Relaxed surfaces of BaN12Hf12C3 (C2/m)

Miller indices refer to the conventional cell with roughly a = 5.6 Å, b = 9.8 Å, c = 14.0 Å, beta = 97.7°. A slab's termination, or an adsorbate's site, needn't be the most stable one. Unless it was free, the lattice is the bulk crystal's, which may come from another functional.

A (001) slab with Ba beyond the crystal's formula (Ba2C3Hf12N12), relaxed in r2SCAN:
29
Lattice="5.6098 0 0 2.8047 4.8583 0 0 0 30.3648" pbc="T T F"
Ba 5.608 0.004 8.196
N 1.81 0.004 10.134
N 4.702 1.573 10.134
N 7.506 3.293 10.134
Hf 3.705 0.004 11.111
Hf 6.559 1.652 11.111
Hf 3.754 3.214 11.111
N 5.608 0.004 12.542
N 2.803 1.623 12.513
N 5.607 3.243 12.513
Hf 1.86 0.004 13.888
Hf 4.676 1.617 13.884
Hf 7.481 3.25 13.888
C 3.737 0.003 15.182
C 6.543 1.624 15.182
C 3.737 3.243 15.182
Hf 5.604 0.011 16.481
Hf 2.81 1.623 16.477
Hf 5.604 3.236 16.477
N 4.672 1.624 17.823
N 1.868 0.004 17.852
N 7.477 3.243 17.852
Hf 0.966 1.624 19.254
Hf 3.721 3.271 19.254
Hf 6.526 4.834 19.254
N 5.578 0.054 20.231
N 2.861 1.623 20.231
N 5.578 3.193 20.231
Ba 4.672 1.624 22.169
